Relaxed structures from a DFT study of the Σ77 (645)[11-2] symmetric tilt grain boundary in bcc Mo

They can include metastable forms and reference structures, such as a clean host or a free molecule. Learned potentials proposed many of the starting structures, and made any amorphous part.

One form of the boundary (Mo134), relaxed in r2SCAN:
134
Lattice="7.7178 0 0 1.2863 11.2872 0 0 0 24.5084" pbc="T T T"
Mo 7.201 7.913 0.12
Mo 0.793 1.156 0.263
Mo 3.357 5.71 0.461
Mo 5.935 10.231 0.623
Mo 7.23 3.493 0.731
Mo 2.063 8.056 1.045
Mo 3.355 1.324 1.171
Mo 5.923 5.874 1.372
Mo 8.519 10.379 1.564
Mo 2.107 3.654 1.695
Mo 4.615 8.204 1.886
Mo 5.922 1.448 1.969
Mo 0.777 6.058 2.27
Mo 3.328 10.568 2.492
Mo 4.607 3.843 2.632
Mo 7.249 8.331 2.878
Mo 0.849 1.553 2.995
Mo 3.337 6.148 3.141
Mo 7.261 3.911 3.206
Mo 5.933 10.692 3.194
Mo 1.96 8.56 3.927
Mo 3.271 1.881 4.004
Mo 5.866 6.425 4.17
Mo 8.467 10.864 4.269
Mo 5.922 1.926 4.431
Mo 1.992 4.168 4.355
Mo 4.604 8.693 4.407
Mo 6.951 4.471 5.517
Mo 5.684 11.213 5.623
Mo 0.585 2.159 5.684
Mo 3.133 6.662 5.658
Mo 7.006 8.945 5.732
Mo 4.315 4.355 5.93
Mo 3.03 11.112 5.961
Mo 8.259 6.642 6.273
Mo 5.6 2.101 6.863
Mo 4.334 8.836 6.912
Mo 1.824 4.291 7.039
Mo 8.266 11.035 7.101
Mo 5.66 6.512 7.251
Mo 3.005 1.916 7.474
Mo 1.744 8.687 7.582
Mo 6.946 4.126 7.96
Mo 5.645 10.841 8.101
Mo 3.093 6.313 8.222
Mo 0.533 1.749 8.395
Mo 6.958 8.506 8.517
Mo 4.348 3.999 8.792
Mo 3.047 10.721 8.921
Mo 8.219 6.198 9.083
Mo 5.647 1.622 9.361
Mo 4.355 8.365 9.477
Mo 1.793 3.829 9.679
Mo 8.217 10.564 9.814
Mo 5.655 6.037 10.003
Mo 3.073 1.485 10.196
Mo 1.778 8.225 10.329
Mo 6.945 3.685 10.589
Mo 5.639 10.415 10.738
Mo 3.065 5.879 10.915
Mo 0.496 1.338 11.112
Mo 6.927 8.075 11.251
Mo 4.364 3.54 11.465
Mo 3.063 10.288 11.6
Mo 8.215 5.723 11.823
Mo 5.652 1.179 12.021
Mo 4.36 7.916 12.154
Mo 1.803 3.374 12.375
Mo 8.211 10.131 12.517
Mo 5.647 5.578 12.715
Mo 3.07 1.056 12.877
Mo 1.774 7.794 12.985
Mo 6.942 3.231 13.299
Mo 5.649 9.963 13.425
Mo 3.081 5.413 13.627
Mo 0.485 0.908 13.818
Mo 6.897 7.633 13.949
Mo 4.389 3.083 14.141
Mo 3.082 9.839 14.224
Mo 8.227 5.229 14.524
Mo 5.676 0.72 14.746
Mo 4.397 7.444 14.886
Mo 1.755 2.957 15.132
Mo 8.155 9.734 15.249
Mo 3.071 0.595 15.448
Mo 5.667 5.139 15.396
Mo 1.743 7.376 15.46
Mo 7.044 2.727 16.181
Mo 5.733 9.406 16.258
Mo 3.139 4.862 16.424
Mo 0.537 0.423 16.523
Mo 7.012 7.119 16.609
Mo 4.4 2.594 16.661
Mo 3.082 9.362 16.686
Mo 2.053 6.816 17.771
Mo 3.32 0.074 17.877
Mo 5.871 4.625 17.912
Mo 8.419 9.129 17.939
Mo 1.998 2.342 17.987
Mo 5.974 0.175 18.215
Mo 4.689 6.932 18.184
Mo 0.745 4.646 18.527
Mo 3.404 9.186 19.117
Mo 4.67 2.451 19.166
Mo 7.18 6.996 19.293
Mo 0.738 0.252 19.356
Mo 3.344 4.775 19.505
Mo 5.999 9.371 19.728
Mo 7.26 2.6 19.836
Mo 2.058 7.162 20.214
Mo 3.359 0.446 20.355
Mo 5.911 4.974 20.476
Mo 8.471 9.538 20.649
Mo 2.046 2.782 20.771
Mo 4.656 7.288 21.046
Mo 5.957 0.566 21.175
Mo 0.786 5.089 21.337
Mo 3.357 9.665 21.615
Mo 4.649 2.922 21.731
Mo 7.211 7.458 21.933
Mo 0.787 0.723 22.068
Mo 3.349 5.25 22.257
Mo 5.931 9.802 22.45
Mo 7.226 3.062 22.583
Mo 2.059 7.603 22.843
Mo 3.365 0.873 22.992
Mo 5.939 5.408 23.169
Mo 8.508 9.949 23.366
Mo 2.077 3.213 23.506
Mo 4.64 7.747 23.719
Mo 5.942 0.999 23.854
Mo 0.789 5.564 24.077
Mo 3.352 10.109 24.275
Mo 4.644 3.371 24.408

One form of the boundary (Mo138), relaxed in r2SCAN:
138
Lattice="7.7178 0 0 1.2863 11.2872 0 0 0 25.2742" pbc="T T T"
Mo 7.609 11.208 0.065
Mo 1.168 4.471 0.219
Mo 3.727 9.011 0.445
Mo 5.034 2.286 0.591
Mo 7.606 6.822 0.788
Mo 1.163 0.081 0.961
Mo 3.74 4.632 1.127
Mo 6.316 9.16 1.333
Mo 7.605 2.427 1.483
Mo 2.449 6.962 1.679
Mo 3.746 0.215 1.849
Mo 6.326 4.788 2.045
Mo 1.16 9.31 2.245
Mo 2.449 2.586 2.38
Mo 5.029 7.122 2.599
Mo 6.326 0.361 2.765
Mo 1.172 4.918 2.928
Mo 3.739 9.442 3.102
Mo 5.038 2.724 3.213
Mo 7.596 7.271 3.506
Mo 1.153 0.53 3.65
Mo 3.734 5.102 3.837
Mo 6.349 9.57 4.075
Mo 7.63 2.862 4.182
Mo 2.449 7.393 4.366
Mo 3.743 0.65 4.45
Mo 6.321 5.269 4.74
Mo 1.112 9.759 4.988
Mo 2.397 3.033 5.097
Mo 6.371 0.822 5.437
Mo 5.087 7.55 5.362
Mo 1.179 5.385 5.558
Mo 3.718 9.912 5.642
Mo 5.004 3.204 5.678
Mo 7.535 7.652 6.501
Mo 1.121 0.969 6.551
Mo 7.667 3.319 6.822
Mo 3.853 5.566 6.774
Mo 6.379 10.034 6.807
Mo 3.772 1.059 6.891
Mo 2.491 7.799 6.877
Mo 5.247 3.152 8.045
Mo 1.385 5.365 8.135
Mo 3.947 9.921 8.115
Mo 6.52 0.798 8.22
Mo 5.227 7.56 8.281
Mo 2.598 3.054 8.497
Mo 1.333 9.814 8.566
Mo 6.523 5.326 8.838
Mo 3.989 0.645 9.304
Mo 2.691 7.395 9.358
Mo 7.867 2.85 9.46
Mo 6.59 9.551 9.572
Mo 3.974 5.086 9.811
Mo 1.366 0.535 9.97
Mo 7.811 7.281 10.105
Mo 5.267 2.725 10.47
Mo 3.964 9.44 10.594
Mo 1.387 4.913 10.714
Mo 6.574 0.343 10.893
Mo 5.27 7.115 11.053
Mo 2.677 2.583 11.279
Mo 1.389 9.308 11.413
Mo 6.558 4.783 11.599
Mo 3.984 0.205 11.838
Mo 2.683 6.951 11.978
Mo 7.839 2.422 12.164
Mo 6.551 9.152 12.321
Mo 3.966 4.628 12.528
Mo 1.395 0.079 12.702
Mo 7.836 6.816 12.856
Mo 5.277 2.277 13.083
Mo 3.97 9.001 13.228
Mo 1.398 4.465 13.425
Mo 7.841 11.206 13.598
Mo 5.264 6.655 13.764
Mo 2.688 2.128 13.97
Mo 1.399 8.86 14.12
Mo 6.556 4.325 14.316
Mo 5.258 11.073 14.486
Mo 2.678 6.499 14.682
Mo 7.844 1.977 14.882
Mo 6.555 8.701 15.017
Mo 3.975 4.165 15.236
Mo 2.678 10.926 15.402
Mo 7.832 6.37 15.565
Mo 5.265 1.846 15.739
Mo 3.966 8.564 15.85
Mo 1.408 4.016 16.143
Mo 7.851 10.757 16.287
Mo 5.27 6.185 16.474
Mo 2.655 1.717 16.713
Mo 1.374 8.425 16.819
Mo 6.555 3.895 17.003
Mo 5.261 10.637 17.087
Mo 2.683 6.018 17.377
Mo 0.175 1.528 17.625
Mo 6.607 8.254 17.735
Mo 3.917 3.738 17.999
Mo 2.633 10.465 18.074
Mo 7.825 5.902 18.195
Mo 5.286 1.375 18.279
Mo 4 8.083 18.315
Mo 1.469 3.635 19.138
Mo 7.883 10.318 19.188
Mo 2.625 1.254 19.444
Mo 5.151 5.722 19.411
Mo 6.513 3.488 19.514
Mo 1.337 7.968 19.459
Mo 5.232 10.228 19.528
Mo 3.757 8.135 20.682
Mo 5.057 1.366 20.752
Mo 7.619 5.922 20.772
Mo 3.777 3.727 20.918
Mo 2.484 10.489 20.857
Mo 6.406 8.233 21.134
Mo 7.671 1.474 21.203
Mo 2.481 5.962 21.475
Mo 5.015 10.642 21.941
Mo 6.313 3.892 21.995
Mo 1.137 8.437 22.097
Mo 2.414 1.736 22.209
Mo 5.03 6.202 22.448
Mo 7.638 10.752 22.607
Mo 1.193 4.006 22.742
Mo 3.737 8.562 23.107
Mo 5.04 1.847 23.232
Mo 7.617 6.374 23.351
Mo 2.43 10.944 23.53
Mo 3.734 4.172 23.69
Mo 6.327 8.704 23.916
Mo 7.615 1.979 24.05
Mo 2.446 6.504 24.236
Mo 5.02 11.083 24.475
Mo 6.321 4.336 24.615
Mo 1.165 8.865 24.802
Mo 2.453 2.136 24.958
Mo 5.038 6.66 25.165

One form of the boundary (Mo136), relaxed in r2SCAN:
136
Lattice="7.7178 0 0 1.2863 11.2872 0 0 0 24.9874" pbc="T T T"
Mo 3.347 5.444 0.071
Mo 5.919 9.983 0.247
Mo 7.207 3.254 0.439
Mo 2.069 7.791 0.595
Mo 3.35 1.059 0.816
Mo 5.922 5.603 0.971
Mo 8.486 10.144 1.146
Mo 2.06 3.406 1.348
Mo 4.641 7.937 1.499
Mo 5.922 1.189 1.68
Mo 0.78 5.737 1.889
Mo 3.358 10.302 2.07
Mo 4.623 3.555 2.248
Mo 7.198 8.101 2.4
Mo 0.787 1.352 2.607
Mo 3.352 5.878 2.777
Mo 5.91 10.424 2.949
Mo 7.2 3.687 3.075
Mo 2.066 8.235 3.214
Mo 3.325 1.524 3.551
Mo 5.908 6.067 3.693
Mo 8.512 10.583 3.865
Mo 2.097 3.815 4.09
Mo 4.669 8.379 4.183
Mo 5.927 1.622 4.268
Mo 0.726 6.208 4.545
Mo 3.307 10.834 4.825
Mo 4.553 4.048 5.041
Mo 7.161 8.524 5.196
Mo 0.757 1.796 5.359
Mo 3.361 6.302 5.442
Mo 7.192 4.14 5.548
Mo 5.906 10.887 5.501
Mo 2.047 8.561 5.638
Mo 5.696 2.136 6.696
Mo 1.852 4.442 6.765
Mo 5.796 6.686 6.789
Mo 4.488 8.915 6.773
Mo 8.33 11.184 6.817
Mo 3.013 2.093 7.05
Mo 6.91 4.389 7.945
Mo 1.785 8.994 7.905
Mo 5.649 11.122 8.043
Mo 3.075 6.597 8.092
Mo 0.551 2.02 8.206
Mo 6.924 8.751 8.397
Mo 4.308 4.244 8.515
Mo 3.094 11.034 8.8
Mo 8.206 6.447 8.959
Mo 5.644 1.866 9.198
Mo 4.407 8.607 9.386
Mo 1.826 4.069 9.454
Mo 8.217 10.862 9.729
Mo 5.627 6.295 9.846
Mo 3.07 1.764 10.043
Mo 1.8 8.468 10.326
Mo 6.94 3.927 10.437
Mo 5.661 10.666 10.613
Mo 3.096 6.119 10.749
Mo 0.514 1.599 10.936
Mo 6.942 8.335 11.142
Mo 4.355 3.792 11.283
Mo 3.09 10.54 11.491
Mo 8.225 5.981 11.641
Mo 5.65 1.446 11.864
Mo 4.374 8.183 12.048
Mo 1.791 3.655 12.201
Mo 8.224 10.393 12.409
Mo 5.658 5.844 12.565
Mo 3.085 1.304 12.741
Mo 1.797 8.034 12.933
Mo 6.935 3.496 13.089
Mo 5.654 10.228 13.309
Mo 3.082 5.684 13.465
Mo 0.518 1.144 13.64
Mo 6.944 7.881 13.842
Mo 4.363 3.35 13.993
Mo 3.082 10.098 14.173
Mo 8.224 5.55 14.382
Mo 5.646 0.986 14.564
Mo 4.381 7.732 14.742
Mo 1.806 3.186 14.893
Mo 8.217 9.935 15.101
Mo 5.652 5.409 15.271
Mo 3.094 0.864 15.443
Mo 1.804 7.6 15.569
Mo 6.938 3.052 15.708
Mo 5.679 9.763 16.045
Mo 3.096 5.22 16.187
Mo 0.492 0.705 16.359
Mo 6.907 7.472 16.583
Mo 4.335 2.908 16.677
Mo 3.077 9.665 16.762
Mo 8.278 5.079 17.039
Mo 5.697 0.453 17.318
Mo 4.451 7.24 17.534
Mo 1.843 2.763 17.689
Mo 5.643 4.985 17.936
Mo 8.247 9.491 17.852
Mo 3.098 0.4 17.995
Mo 1.812 7.147 18.042
Mo 6.957 2.726 18.131
Mo 3.308 9.152 19.19
Mo 0.674 0.103 19.31
Mo 4.516 2.373 19.267
Mo 3.208 4.602 19.283
Mo 7.152 6.846 19.259
Mo 5.991 9.194 19.544
Mo 7.219 2.293 20.398
Mo 2.094 6.898 20.438
Mo 3.355 0.165 20.536
Mo 5.929 4.691 20.586
Mo 8.453 9.267 20.7
Mo 2.08 2.536 20.891
Mo 4.697 7.043 21.009
Mo 5.91 0.254 21.294
Mo 0.798 4.84 21.453
Mo 3.36 9.422 21.692
Mo 4.597 2.68 21.879
Mo 7.178 7.219 21.948
Mo 0.787 0.425 22.223
Mo 3.377 4.992 22.34
Mo 5.934 9.523 22.537
Mo 7.204 2.82 22.82
Mo 2.064 7.361 22.931
Mo 3.343 0.621 23.107
Mo 5.908 5.168 23.243
Mo 8.49 9.688 23.429
Mo 2.062 2.952 23.635
Mo 4.649 7.495 23.777
Mo 5.914 0.747 23.984
Mo 0.779 5.307 24.135
Mo 3.354 9.841 24.358
Mo 4.63 3.104 24.541
Mo 7.213 7.632 24.695
Mo 0.781 0.895 24.903

The cleaved cell (Mo134), relaxed in r2SCAN:
134
Lattice="7.7178 0 0 1.2863 11.2872 0 0 0 37.5084" pbc="T T F"
Mo 6.948 4.503 6.996
Mo 5.666 11.257 7.149
Mo 3.066 6.713 7.299
Mo 0.488 2.204 7.436
Mo 6.925 8.945 7.601
Mo 4.409 4.402 7.739
Mo 3.121 11.128 7.906
Mo 8.248 6.564 8.052
Mo 5.664 2 8.188
Mo 4.365 8.758 8.347
Mo 1.807 4.232 8.483
Mo 8.239 10.977 8.654
Mo 5.648 6.465 8.789
Mo 3.077 1.93 8.962
Mo 1.783 8.676 9.109
Mo 6.946 4.114 9.395
Mo 5.662 10.86 9.563
Mo 3.086 6.317 9.735
Mo 0.512 1.783 9.91
Mo 6.937 8.524 10.079
Mo 4.376 3.974 10.264
Mo 3.089 10.715 10.436
Mo 8.233 6.167 10.631
Mo 5.657 1.618 10.823
Mo 4.364 8.362 10.983
Mo 1.801 3.822 11.189
Mo 8.225 10.568 11.355
Mo 5.661 6.014 11.547
Mo 3.093 1.479 11.718
Mo 1.794 8.218 11.884
Mo 6.953 3.669 12.121
Mo 5.657 10.418 12.284
Mo 3.091 5.859 12.457
Mo 0.512 1.331 12.646
Mo 6.935 8.062 12.803
Mo 4.376 3.521 13
Mo 3.078 10.277 13.142
Mo 8.227 5.702 13.359
Mo 5.663 1.166 13.544
Mo 4.376 7.902 13.693
Mo 1.819 3.361 13.904
Mo 8.229 10.125 14.062
Mo 5.662 5.561 14.256
Mo 3.084 1.045 14.414
Mo 1.79 7.78 14.527
Mo 6.959 3.222 14.824
Mo 5.666 9.957 14.957
Mo 3.093 5.402 15.157
Mo 0.498 0.903 15.344
Mo 6.915 7.628 15.472
Mo 4.402 3.075 15.662
Mo 3.094 9.831 15.75
Mo 8.238 5.224 16.044
Mo 5.693 0.721 16.26
Mo 4.41 7.439 16.409
Mo 1.771 2.947 16.656
Mo 8.171 9.729 16.772
Mo 5.68 5.136 16.922
Mo 3.087 0.591 16.979
Mo 1.756 7.365 16.999
Mo 7.06 2.728 17.71
Mo 5.747 9.404 17.782
Mo 3.145 4.842 17.969
Mo 0.542 0.416 18.06
Mo 7.021 7.112 18.137
Mo 4.417 2.58 18.185
Mo 3.092 9.355 18.214
Mo 2.051 6.82 19.309
Mo 3.312 0.078 19.406
Mo 5.859 4.635 19.442
Mo 1.994 2.351 19.528
Mo 8.415 9.132 19.478
Mo 4.686 6.951 19.729
Mo 5.965 0.183 19.77
Mo 0.737 4.654 20.068
Mo 4.653 2.482 20.698
Mo 3.39 9.212 20.65
Mo 7.165 7.024 20.826
Mo 0.721 0.285 20.897
Mo 3.333 4.802 21.061
Mo 5.982 9.396 21.285
Mo 7.239 2.624 21.392
Mo 2.046 7.182 21.755
Mo 3.346 0.47 21.895
Mo 5.904 4.993 22.02
Mo 8.461 9.562 22.189
Mo 2.034 2.8 22.316
Mo 4.644 7.308 22.583
Mo 5.94 0.593 22.718
Mo 0.771 5.109 22.869
Mo 3.341 9.689 23.142
Mo 4.634 2.944 23.262
Mo 7.204 7.472 23.457
Mo 0.771 0.744 23.601
Mo 3.336 5.262 23.787
Mo 5.918 9.819 23.983
Mo 7.208 3.078 24.133
Mo 2.045 7.617 24.366
Mo 3.344 0.894 24.518
Mo 5.925 5.421 24.698
Mo 8.489 9.98 24.882
Mo 2.055 3.235 25.038
Mo 4.629 7.775 25.231
Mo 5.92 1.043 25.39
Mo 0.765 5.577 25.61
Mo 3.339 10.135 25.804
Mo 4.629 3.388 25.961
Mo 7.198 7.93 26.159
Mo 0.768 1.196 26.321
Mo 3.333 5.725 26.519
Mo 5.912 10.273 26.693
Mo 7.202 3.538 26.872
Mo 2.055 8.077 27.075
Mo 3.341 1.345 27.245
Mo 5.906 5.89 27.428
Mo 8.479 10.438 27.604
Mo 2.053 3.687 27.772
Mo 4.628 8.227 27.948
Mo 5.913 1.485 28.113
Mo 0.749 6.041 28.4
Mo 3.33 10.587 28.548
Mo 4.614 3.831 28.717
Mo 7.206 8.342 28.86
Mo 0.774 1.601 29.023
Mo 3.333 6.126 29.16
Mo 5.917 10.656 29.324
Mo 7.216 3.936 29.453
Mo 2.088 8.497 29.604
Mo 3.377 1.772 29.772
Mo 5.888 6.314 29.91
Mo 8.457 10.865 30.078
Mo 2.033 4.082 30.209
Mo 4.632 8.623 30.362
Mo 5.916 1.877 30.513

The cleaved cell (Mo134), relaxed in r2SCAN:
134
Lattice="7.7178 0 0 1.2863 11.2872 0 0 0 37.5084" pbc="T T F"
Mo 5.685 11.262 6.825
Mo 3.121 6.717 6.982
Mo 0.523 2.179 7.133
Mo 6.939 8.96 7.262
Mo 4.38 4.407 7.433
Mo 3.145 11.158 7.569
Mo 8.29 6.585 7.742
Mo 5.699 2.033 7.887
Mo 4.402 8.75 8.015
Mo 1.819 4.222 8.184
Mo 8.26 10.989 8.315
Mo 5.692 6.439 8.484
Mo 3.098 1.932 8.625
Mo 1.811 8.681 8.786
Mo 6.952 4.137 8.945
Mo 5.681 10.869 9.223
Mo 3.116 6.32 9.396
Mo 0.536 1.786 9.571
Mo 6.962 8.532 9.733
Mo 4.395 3.986 9.917
Mo 3.108 10.728 10.091
Mo 8.259 6.174 10.268
Mo 5.683 1.639 10.471
Mo 4.392 8.366 10.645
Mo 1.816 3.828 10.827
Mo 8.246 10.576 11.01
Mo 5.686 6.023 11.191
Mo 3.113 1.488 11.377
Mo 1.817 8.22 11.532
Mo 6.971 3.683 11.742
Mo 5.683 10.428 11.941
Mo 3.111 5.867 12.119
Mo 0.533 1.345 12.299
Mo 6.96 8.068 12.46
Mo 4.397 3.53 12.648
Mo 3.098 10.287 12.799
Mo 8.245 5.703 13.01
Mo 5.688 1.182 13.198
Mo 4.396 7.908 13.343
Mo 1.829 3.368 13.557
Mo 8.251 10.132 13.712
Mo 5.689 5.561 13.905
Mo 3.104 1.053 14.068
Mo 1.808 7.785 14.18
Mo 6.976 3.227 14.488
Mo 5.686 9.966 14.608
Mo 3.112 5.41 14.809
Mo 0.517 0.909 14.997
Mo 6.936 7.632 15.126
Mo 4.419 3.082 15.313
Mo 3.115 9.837 15.402
Mo 8.258 5.232 15.697
Mo 5.707 0.724 15.913
Mo 4.429 7.445 16.054
Mo 1.79 2.955 16.305
Mo 8.19 9.734 16.425
Mo 3.106 0.598 16.633
Mo 5.692 5.143 16.572
Mo 1.776 7.372 16.652
Mo 7.069 2.733 17.343
Mo 5.761 9.411 17.427
Mo 3.162 4.849 17.623
Mo 0.561 0.421 17.708
Mo 4.432 2.586 17.842
Mo 7.036 7.119 17.792
Mo 3.113 9.356 17.865
Mo 2.061 6.821 18.964
Mo 3.326 0.077 19.061
Mo 5.88 4.638 19.092
Mo 8.431 9.136 19.126
Mo 2.006 2.347 19.18
Mo 5.983 0.185 19.414
Mo 4.698 6.948 19.376
Mo 0.754 4.653 19.724
Mo 4.671 2.475 20.347
Mo 3.401 9.213 20.303
Mo 7.179 7.024 20.479
Mo 0.735 0.282 20.552
Mo 3.349 4.796 20.71
Mo 5.996 9.394 20.932
Mo 7.251 2.62 21.048
Mo 2.058 7.182 21.407
Mo 3.36 0.469 21.55
Mo 5.917 4.99 21.667
Mo 8.471 9.561 21.84
Mo 2.05 2.797 21.968
Mo 4.656 7.305 22.234
Mo 5.953 0.588 22.371
Mo 0.783 5.106 22.521
Mo 3.353 9.686 22.796
Mo 4.645 2.939 22.925
Mo 7.214 7.47 23.108
Mo 0.782 0.74 23.252
Mo 3.344 5.267 23.436
Mo 5.931 9.815 23.637
Mo 7.229 3.074 23.781
Mo 2.058 7.612 24.016
Mo 3.353 0.883 24.17
Mo 5.941 5.419 24.344
Mo 8.5 9.971 24.539
Mo 2.063 3.229 24.685
Mo 4.637 7.775 24.886
Mo 5.936 1.034 25.047
Mo 0.78 5.576 25.267
Mo 3.344 10.127 25.454
Mo 4.644 3.379 25.575
Mo 7.212 7.928 25.808
Mo 0.782 1.191 25.974
Mo 3.347 5.723 26.163
Mo 5.923 10.269 26.346
Mo 7.221 3.532 26.521
Mo 2.067 8.079 26.734
Mo 3.35 1.334 26.883
Mo 5.92 5.885 27.059
Mo 8.487 10.432 27.263
Mo 2.076 3.684 27.425
Mo 4.648 8.225 27.608
Mo 5.923 1.49 27.766
Mo 0.762 6.057 28.072
Mo 3.352 10.582 28.202
Mo 4.643 3.82 28.294
Mo 7.218 8.358 28.515
Mo 0.787 1.593 28.686
Mo 3.318 6.154 28.841
Mo 5.926 10.665 28.995
Mo 7.258 3.944 29.15
Mo 2.092 8.516 29.275
Mo 3.369 1.74 29.442
Mo 5.873 6.27 29.603
Mo 8.475 10.846 29.737
Mo 2.094 4.054 29.91
Mo 4.654 8.594 30.031
Mo 5.885 1.92 30.216
Mo 4.689 4.233 30.683
